Relaxed structures: P63/mmc WSe2(0001) on Fm-3m CaF2(111)

4 cells of WSe2(0001) on 3 of CaF2(111), with [2-1-10] along [1-21]; the film is strained by +0.7% and +0.7% in the plane and +0.0% along its normal. The learned potential PET-MAD placed the film on the substrate, for up to three pairs of terminations. DFT then relaxed up to 6 Å on each side of the interface, with the rest of the substrate held and the rest of the film rigid, and the same atoms of each slab alone.

The strained slab of P63/mmc WSe2(0001) alone (32 Se and 16 W atoms), relaxed in r2SCAN+rVV10:
48
Lattice="0 6.6465 0 -5.7561 -3.3233 0 0 0 38.4" pbc="T T F"
Se -4.088 -1.208 7.662
Se -1.209 0.453 7.662
Se -4.088 2.115 7.662
Se -1.209 3.776 7.662
W -3.128 0.453 9.318
W -0.25 2.115 9.318
W -3.128 3.776 9.318
W -0.25 5.438 9.319
Se -4.087 -1.209 10.976
Se -1.209 0.453 10.976
Se -4.087 2.115 10.976
Se -1.21 3.776 10.976
Se -3.142 0.455 14.268
Se -0.264 2.117 14.268
Se -3.142 3.778 14.268
Se -0.264 5.44 14.268
W -4.1 -1.207 15.927
W -1.222 0.455 15.927
W -4.1 2.116 15.927
W -1.222 3.778 15.927
Se -3.142 0.455 17.587
Se -0.264 2.117 17.587
Se -3.142 3.778 17.587
Se -0.264 5.44 17.587
Se -4.099 -1.208 20.813
Se -1.221 0.453 20.813
Se -4.099 2.115 20.813
Se -1.221 3.777 20.813
W -3.141 0.454 22.471
W -0.263 2.115 22.471
W -3.141 3.777 22.471
W -0.263 5.439 22.471
Se -4.099 -1.208 24.129
Se -1.221 0.453 24.129
Se -4.099 2.115 24.129
Se -1.221 3.777 24.129
Se -3.138 0.457 27.45
Se -0.26 2.119 27.45
Se -3.138 3.78 27.45
Se -0.26 5.442 27.45
W -4.097 -1.205 29.102
W -1.219 0.457 29.102
W -4.097 2.119 29.102
W -1.219 3.78 29.102
Se -3.136 0.457 30.758
Se -0.258 2.119 30.758
Se -3.136 3.78 30.758
Se -0.258 5.442 30.758
